Relaxed structures from a DFT study of Pt on W's site at the 1/2⟨111⟩ edge dislocation in W (Im-3m)

They can include metastable forms and reference structures, such as a clean host or a free molecule. Learned potentials proposed many of the starting structures, and made any amorphous part.

The defect in the dipole's cell (PtW608), relaxed in PBEsol with the first 429 atoms held:
609
Lattice="39.8148 0 0 0.4843 31.2347 -2.5757 0 0 7.7272" pbc="T T T"
W 0.711 15.689 -1.291
W 3.355 15.82 -1.294
W 16.659 15.759 -1.286
W 6.01 15.929 -1.294
W 14.012 15.882 -1.284
W 8.679 15.984 -1.291
W 11.351 15.967 -1.287
W 0.592 20.234 -1.29
W 3.272 20.339 -1.292
W 16.762 20.297 -1.286
W 5.967 20.417 -1.292
W 11.377 20.444 -1.288
W 14.076 20.389 -1.286
W 8.672 20.455 -1.29
W 0.388 24.712 -1.285
W 3.152 24.807 -1.289
W 16.925 24.777 -1.291
W 5.909 24.88 -1.291
W 8.663 24.918 -1.29
W 11.415 24.911 -1.289
W 14.168 24.861 -1.289
W 37.164 28.962 -1.287
W 40.011 29.091 -1.287
W 3.028 29.21 -1.289
W 17.08 29.177 -1.29
W 5.849 29.31 -1.29
W 14.257 29.289 -1.29
W 8.653 29.368 -1.291
W 11.45 29.361 -1.29
W 5.374 9.097 -0.057
W 7.901 9.272 -0.063
W 0.574 0.068 -0.001
W 17.627 0.074 -0.002
W 3.426 0.197 -0.001
W 14.772 0.211 -0.003
W 6.273 0.311 -0.003
W 11.928 0.324 0
W 9.102 0.365 -0.002
W 26.237 4.12 -0.001
W 29.012 4.095 0
W 31.789 4.123 0.001
W 23.455 4.192 0
W 34.573 4.195 0
W 20.657 4.295 0.002
W 37.372 4.295 -0.003
W 0.37 4.408 -0.006
W 17.84 4.415 0.005
W 3.21 4.536 -0.01
W 14.991 4.553 0.006
W 6.105 4.687 -0.01
W 12.079 4.715 -0.001
W 9.093 4.819 0
W 23.569 8.638 -0.002
W 26.292 8.576 -0.002
W 29.019 8.553 -0.001
W 31.748 8.574 0.001
W 34.474 8.634 0.002
W 20.855 8.729 0.001
W 37.193 8.722 -0.002
W 18.154 8.838 0.008
W 39.901 8.827 -0.008
W 2.76 8.949 -0.023
W 15.489 8.968 0.026
W 10.375 9.293 0.041
W 37.052 13.234 0.002
W 21.007 13.252 -0.003
W 18.364 13.384 -0.001
W 39.701 13.363 0
W 2.523 13.502 -0.004
W 15.731 13.528 0.002
W 5.157 13.643 -0.005
W 7.801 13.742 -0.004
W 13.098 13.666 0.002
W 10.452 13.753 0
W 39.592 17.923 -0.003
W 2.43 18.047 -0.005
W 5.097 18.148 -0.005
W 15.82 18.071 0.002
W 7.779 18.21 -0.003
W 10.468 18.217 0
W 13.151 18.166 0.002
W 39.41 22.452 0.003
W 2.308 22.552 -0.002
W 5.031 22.632 -0.004
W 15.933 22.578 -0.001
W 7.758 22.681 -0.003
W 10.486 22.687 -0.001
W 13.212 22.651 0
W 39.164 26.873 0.003
W 2.158 26.983 0
W 16.072 27.02 -0.002
W 4.952 27.076 -0.002
W 7.733 27.134 -0.003
W 10.508 27.145 -0.002
W 13.285 27.104 -0.001
W 21.919 31.124 0
W 36.119 31.087 -0.002
W 38.972 31.217 -0.001
W 12.895 9.13 0.063
W 7.845 6.914 1.249
W 25.276 1.925 1.288
W 28.078 1.872 1.288
W 30.875 1.887 1.288
W 22.458 2.027 1.288
W 33.685 1.962 1.288
W 36.509 2.071 1.286
W 19.623 2.152 1.289
W 39.346 2.193 1.285
W 2.385 2.325 1.284
W 16.77 2.29 1.288
W 13.895 2.44 1.286
W 5.261 2.468 1.286
W 8.141 2.579 1.282
W 11.014 2.568 1.288
W 28.098 6.325 1.287
W 30.85 6.332 1.288
W 22.591 6.436 1.289
W 25.346 6.362 1.287
W 33.605 6.383 1.288
W 19.829 6.534 1.292
W 36.365 6.465 1.286
W 17.058 6.646 1.3
W 39.13 6.564 1.281
W 2.091 6.674 1.271
W 4.908 6.789 1.259
W 14.248 6.765 1.31
W 11.331 6.902 1.325
W 25.418 10.831 1.284
W 28.12 10.79 1.286
W 30.826 10.796 1.288
W 33.528 10.847 1.29
W 22.728 10.913 1.284
W 36.219 10.936 1.29
W 20.054 11.022 1.287
W 38.894 11.047 1.287
W 17.401 11.149 1.293
W 1.731 11.175 1.279
W 4.355 11.326 1.27
W 14.775 11.3 1.302
W 6.958 11.479 1.267
W 9.565 11.543 1.288
W 12.173 11.461 1.306
W 38.766 15.598 1.287
W 1.592 15.734 1.284
W 17.539 15.714 1.289
W 14.896 15.844 1.292
W 4.239 15.86 1.281
W 12.24 15.945 1.29
W 6.899 15.955 1.283
W 9.57 15.986 1.287
W 1.483 20.271 1.284
W 4.169 20.369 1.283
W 6.868 20.435 1.285
W 12.278 20.431 1.289
W 14.973 20.361 1.29
W 9.574 20.457 1.287
W 1.309 24.746 1.289
W 4.072 24.835 1.286
W 15.086 24.836 1.286
W 6.828 24.898 1.285
W 9.58 24.921 1.286
W 12.332 24.899 1.287
W 38.115 29.006 1.289
W 1.141 29.131 1.288
W 18.025 29.135 1.285
W 3.97 29.246 1.286
W 6.786 29.336 1.285
W 12.383 29.343 1.285
W 15.196 29.255 1.286
W 9.586 29.374 1.285
W 3.644 8.994 2.544
W 6.228 9.16 2.504
W 8.746 9.3 2.54
W 18.579 0.028 2.575
W 1.525 0.112 2.575
W 4.377 0.238 2.574
W 15.724 0.166 2.573
W 7.218 0.338 2.571
W 12.874 0.291 2.574
W 10.042 0.362 2.574
W 27.163 4.106 2.575
W 29.937 4.099 2.576
W 32.716 4.143 2.576
W 24.384 4.164 2.575
W 35.505 4.226 2.575
W 21.591 4.258 2.577
W 38.308 4.331 2.572
W 1.313 4.449 2.568
W 18.781 4.373 2.579
W 15.946 4.505 2.583
W 4.167 4.583 2.566
W 7.089 4.737 2.574
W 13.058 4.661 2.581
W 10.076 4.81 2.566
W 24.476 8.614 2.573
W 27.2 8.563 2.574
W 29.928 8.555 2.576
W 32.656 8.59 2.577
W 21.758 8.696 2.575
W 35.381 8.661 2.577
W 19.052 8.8 2.581
W 38.098 8.755 2.572
W 0.982 8.865 2.564
W 16.375 8.921 2.593
W 13.754 9.07 2.625
W 11.222 9.255 2.642
W 35.28 13.158 2.579
W 19.244 13.339 2.574
W 37.936 13.276 2.577
W 0.766 13.408 2.574
W 16.608 13.479 2.577
W 3.401 13.55 2.571
W 13.976 13.623 2.578
W 6.037 13.683 2.571
W 11.336 13.732 2.577
W 8.685 13.758 2.573
W 0.66 17.966 2.572
W 16.705 18.033 2.577
W 3.317 18.084 2.57
W 14.043 18.138 2.578
W 5.99 18.174 2.571
W 8.675 18.219 2.573
W 11.364 18.205 2.576
W 0.498 22.487 2.577
W 16.838 22.548 2.574
W 3.215 22.581 2.572
W 14.12 22.63 2.576
W 5.939 22.653 2.572
W 8.667 22.688 2.573
W 11.395 22.68 2.575
W 40.102 26.911 2.577
W 3.09 27.016 2.574
W 17.005 26.986 2.572
W 5.88 27.1 2.573
W 8.658 27.144 2.573
W 11.433 27.137 2.574
W 14.212 27.08 2.574
W 34.218 31.004 2.575
W 37.07 31.13 2.574
W 20.015 31.216 2.575
W 3.022 6.712 3.841
W 5.87 6.835 3.829
W 5.223 11.382 3.842
W 7.826 11.514 3.846
W 26.212 1.9 3.864
W 29.01 1.869 3.864
W 31.81 1.906 3.864
W 23.399 1.989 3.863
W 34.625 1.996 3.863
W 20.57 2.109 3.864
W 37.454 2.111 3.861
W 0.48 2.236 3.86
W 17.724 2.243 3.864
W 3.342 2.372 3.86
W 14.856 2.39 3.862
W 6.223 2.512 3.862
W 11.973 2.532 3.86
W 9.099 2.584 3.859
W 26.263 6.345 3.862
W 29.015 6.322 3.863
W 31.768 6.345 3.864
W 23.51 6.408 3.863
W 34.524 6.407 3.863
W 20.75 6.499 3.866
W 37.286 6.497 3.86
W 0.238 6.599 3.854
W 17.984 6.607 3.872
W 15.193 6.724 3.884
W 8.96 6.919 3.85
W 12.319 6.864 3.899
W 26.318 10.813 3.861
W 29.022 10.786 3.862
W 31.728 10.808 3.864
W 23.624 10.882 3.859
W 34.427 10.874 3.866
W 20.943 10.983 3.861
W 37.113 10.971 3.865
W 18.283 11.105 3.866
W 39.78 11.088 3.86
W 2.609 11.222 3.852
W 15.648 11.246 3.874
W 13.041 11.413 3.883
W 10.437 11.53 3.874
W 37.005 15.508 3.865
W 39.646 15.643 3.862
W 18.419 15.668 3.863
W 2.473 15.778 3.858
W 15.778 15.802 3.867
W 5.124 15.897 3.857
W 13.127 15.916 3.867
W 7.788 15.974 3.86
W 10.46 15.981 3.864
W 39.518 20.195 3.863
W 2.377 20.306 3.859
W 15.868 20.331 3.865
W 5.068 20.395 3.859
W 7.77 20.447 3.861
W 13.178 20.412 3.865
W 10.476 20.453 3.863
W 39.28 24.678 3.868
W 2.231 24.778 3.863
W 16.005 24.808 3.861
W 4.99 24.859 3.861
W 7.746 24.911 3.861
W 10.498 24.919 3.862
W 13.25 24.882 3.862
W 39.063 29.049 3.864
W 18.971 29.092 3.86
W 2.086 29.171 3.863
W 16.137 29.217 3.861
W 4.91 29.28 3.861
W 13.319 29.319 3.861
W 7.72 29.356 3.861
W 10.518 29.371 3.861
W 16.676 0.12 5.149
W 5.325 0.277 5.149
W 13.822 0.253 5.149
W 8.161 0.356 5.148
W 36.438 4.259 5.149
W 39.246 4.369 5.146
W 2.259 4.491 5.142
W 5.133 4.634 5.141
W 11.078 4.768 5.137
W 25.384 8.593 5.149
W 39.001 8.79 5.146
W 1.873 8.905 5.135
W 4.513 9.043 5.108
W 7.064 9.223 5.073
W 20.125 13.295 5.148
W 1.645 13.455 5.149
W 4.278 13.598 5.146
W 6.918 13.717 5.147
W 38.711 17.879 5.149
W 1.544 18.008 5.147
W 4.206 18.118 5.146
W 6.884 18.195 5.147
W 4.122 22.608 5.147
W 6.848 22.669 5.148
W 17.939 26.949 5.147
W 6.806 27.119 5.148
W 9.583 27.148 5.149
W 15.141 27.052 5.149
W 39.438 0.025 5.15
W 2.475 0.155 5.151
W 10.984 0.347 5.151
W 25.311 4.14 5.151
W 28.088 4.098 5.151
W 30.863 4.108 5.152
W 22.524 4.224 5.152
W 33.644 4.167 5.151
W 19.72 4.334 5.154
W 16.896 4.459 5.158
W 14.028 4.606 5.156
W 8.095 4.783 5.159
W 28.11 8.556 5.15
W 30.838 8.562 5.152
W 33.565 8.611 5.153
W 22.663 8.666 5.15
W 36.287 8.69 5.151
W 19.952 8.763 5.154
W 17.263 8.878 5.163
W 14.616 9.017 5.187
W 12.057 9.2 5.225
W 9.556 9.3 5.156
W 36.167 13.195 5.154
W 38.819 13.319 5.152
W 17.486 13.431 5.151
W 14.854 13.577 5.154
W 12.218 13.703 5.154
W 9.568 13.762 5.15
W 17.589 17.992 5.153
W 14.932 18.106 5.154
W 9.572 18.221 5.15
W 12.259 18.189 5.153
W 1.403 22.52 5.151
W 15.027 22.606 5.151
W 9.577 22.69 5.15
W 12.304 22.668 5.151
W 38.225 26.834 5.155
W 1.223 26.947 5.152
W 4.022 27.047 5.15
W 12.358 27.123 5.15
W 35.168 31.045 5.15
W 20.968 31.17 5.151
W 38.021 31.173 5.15
W 27.145 1.883 6.44
W 29.943 1.875 6.44
W 32.746 1.932 6.439
W 24.338 1.955 6.439
W 35.567 2.032 6.438
W 21.515 2.067 6.44
W 18.675 2.197 6.44
W 38.399 2.151 6.436
W 1.431 2.28 6.436
W 15.814 2.339 6.439
W 4.301 2.42 6.437
W 12.933 2.49 6.436
W 7.182 2.55 6.436
W 10.057 2.582 6.439
W 27.181 6.332 6.438
W 29.933 6.325 6.439
W 24.428 6.383 6.439
W 32.686 6.362 6.44
W 35.444 6.435 6.438
W 21.671 6.467 6.441
W 38.208 6.53 6.435
W 1.163 6.636 6.426
W 18.907 6.569 6.446
W 3.961 6.749 6.413
W 6.849 6.882 6.393
W 27.219 10.799 6.437
W 29.924 10.788 6.439
W 32.629 10.825 6.441
W 21.835 10.947 6.436
W 24.52 10.855 6.435
W 35.324 10.903 6.442
W 38.005 11.008 6.439
W 0.849 11.131 6.433
W 19.167 11.063 6.44
W 16.523 11.196 6.447
W 3.483 11.273 6.424
W 6.089 11.435 6.417
W 8.694 11.537 6.429
W 37.886 15.553 6.44
W 16.128 6.685 6.456
W 13.293 6.811 6.466
W 10.273 6.922 6.451
W 13.906 11.357 6.457
W 11.304 11.501 6.455
W 27.267 19.715 -1.287
W 29.872 19.729 -1.28
W 32.483 19.835 -1.26
W 24.669 19.871 -1.321
W 22.06 20.041 -1.302
W 35.098 19.982 -1.272
W 37.741 20.113 -1.283
W 19.422 20.18 -1.293
W 28.679 24.27 -1.266
W 25.31 24.406 -1.334
W 34.649 24.497 -1.26
W 22.471 24.56 -1.31
W 37.436 24.604 -1.276
W 19.688 24.677 -1.299
W 28.551 28.648 -1.285
W 25.683 28.73 -1.291
W 31.426 28.704 -1.285
W 34.307 28.834 -1.284
W 22.795 28.896 -1.289
W 19.925 29.046 -1.291
W 31.792 24.393 -1.235
W 26.508 22.02 -0.146
W 23.959 22.216 -0.053
W 29.025 13.024 0
W 23.664 13.136 -0.006
W 26.338 13.052 -0.004
W 31.713 13.051 0.003
W 34.389 13.129 0.004
W 26.367 17.52 -0.001
W 29.023 17.488 0
W 31.668 17.545 0.004
W 23.734 17.66 -0.009
W 34.308 17.658 0.007
W 21.104 17.807 -0.005
W 36.945 17.792 0.002
W 18.469 17.947 0
W 34.059 22.213 0.042
W 36.714 22.338 0.016
W 21.321 22.364 -0.02
W 18.642 22.482 -0.006
W 27.574 26.418 0
W 30.548 26.475 0.006
W 24.596 26.617 -0.01
W 33.49 26.628 0.015
W 21.711 26.783 -0.011
W 36.346 26.754 0.01
W 18.879 26.912 -0.005
W 27.613 30.887 0
W 30.435 30.887 0.004
W 24.78 30.981 -0.003
W 33.272 30.971 0.001
W 28.982 21.942 0.057
W 31.482 22.053 0.094
W 26.315 24.345 1.24
W 25.467 15.321 1.283
W 28.135 15.257 1.286
W 30.808 15.275 1.291
W 22.815 15.437 1.282
W 33.47 15.354 1.293
W 36.121 15.469 1.291
W 20.175 15.573 1.285
W 28.143 19.699 1.284
W 25.538 19.821 1.257
W 30.747 19.755 1.318
W 33.351 19.882 1.313
W 22.936 19.988 1.268
W 35.975 20.027 1.299
W 20.306 20.137 1.28
W 38.626 20.155 1.29
W 17.651 20.26 1.288
W 29.794 24.304 1.344
W 32.758 24.426 1.325
W 23.417 24.516 1.259
W 35.583 24.532 1.311
W 20.615 24.639 1.272
W 38.36 24.641 1.296
W 17.846 24.747 1.283
W 29.505 28.647 1.294
W 26.641 28.687 1.284
W 32.384 28.743 1.289
W 23.76 28.838 1.287
W 35.263 28.878 1.291
W 20.879 28.999 1.285
W 27.325 21.959 2.471
W 24.819 22.157 2.501
W 22.208 22.32 2.547
W 27.234 13.038 2.572
W 29.923 13.025 2.577
W 24.554 13.102 2.57
W 32.607 13.073 2.579
W 21.891 13.21 2.571
W 27.254 17.507 2.573
W 29.912 17.481 2.575
W 24.616 17.616 2.572
W 32.551 17.578 2.584
W 35.188 17.701 2.582
W 21.983 17.758 2.568
W 37.826 17.836 2.576
W 19.349 17.903 2.574
W 32.325 22.114 2.648
W 34.937 22.255 2.606
W 19.538 22.446 2.566
W 37.607 22.375 2.587
W 28.55 26.398 2.584
W 25.585 26.542 2.571
W 31.546 26.532 2.586
W 22.663 26.734 2.564
W 34.448 26.672 2.59
W 37.288 26.795 2.583
W 19.818 26.872 2.568
W 25.728 30.941 2.572
W 28.555 30.875 2.577
W 31.378 30.908 2.579
W 22.879 31.071 2.575
W 29.795 21.957 2.708
W 23.805 19.932 3.839
W 24.358 24.477 3.825
W 21.541 24.6 3.844
W 26.355 15.293 3.859
W 29.026 15.258 3.864
W 31.698 15.295 3.868
W 23.697 15.395 3.855
W 34.355 15.39 3.868
W 21.055 15.527 3.859
W 29.021 19.682 3.859
W 26.417 19.784 3.853
W 31.619 19.79 3.9
W 34.224 19.934 3.883
W 21.185 20.09 3.851
W 36.859 20.07 3.872
W 18.538 20.221 3.861
W 27.351 24.259 3.856
W 30.852 24.347 3.919
W 33.716 24.465 3.895
W 36.513 24.568 3.88
W 18.768 24.712 3.856
W 27.596 28.659 3.861
W 30.464 28.668 3.869
W 24.72 28.783 3.862
W 33.347 28.788 3.866
W 21.836 28.949 3.861
W 36.218 28.922 3.866
W 25.625 22.114 5.044
W 28.13 13.026 5.15
W 25.445 13.076 5.146
W 22.776 13.17 5.146
W 25.49 17.568 5.144
W 22.858 17.707 5.143
W 20.228 17.856 5.149
Pt 28.143 21.897 5.125
W 23.075 22.27 5.112
W 20.431 22.406 5.138
W 17.739 22.516 5.148
W 29.553 26.424 5.149
W 23.626 26.679 5.14
W 20.763 26.828 5.142
W 26.673 30.91 5.149
W 30.818 13.036 5.154
W 33.499 13.098 5.155
W 28.138 17.484 5.151
W 30.791 17.51 5.158
W 33.431 17.615 5.159
W 36.067 17.747 5.155
W 33.194 22.168 5.206
W 35.823 22.298 5.174
W 38.508 22.413 5.158
W 26.574 26.471 5.154
W 32.523 26.583 5.17
W 35.399 26.713 5.164
W 29.493 30.877 5.154
W 32.324 30.937 5.154
W 23.831 31.024 5.15
W 30.662 22.027 5.263
W 27.245 15.273 6.436
W 29.918 15.262 6.442
W 32.584 15.323 6.446
W 24.58 15.353 6.432
W 35.239 15.429 6.443
W 21.935 15.482 6.434
W 19.296 15.62 6.437
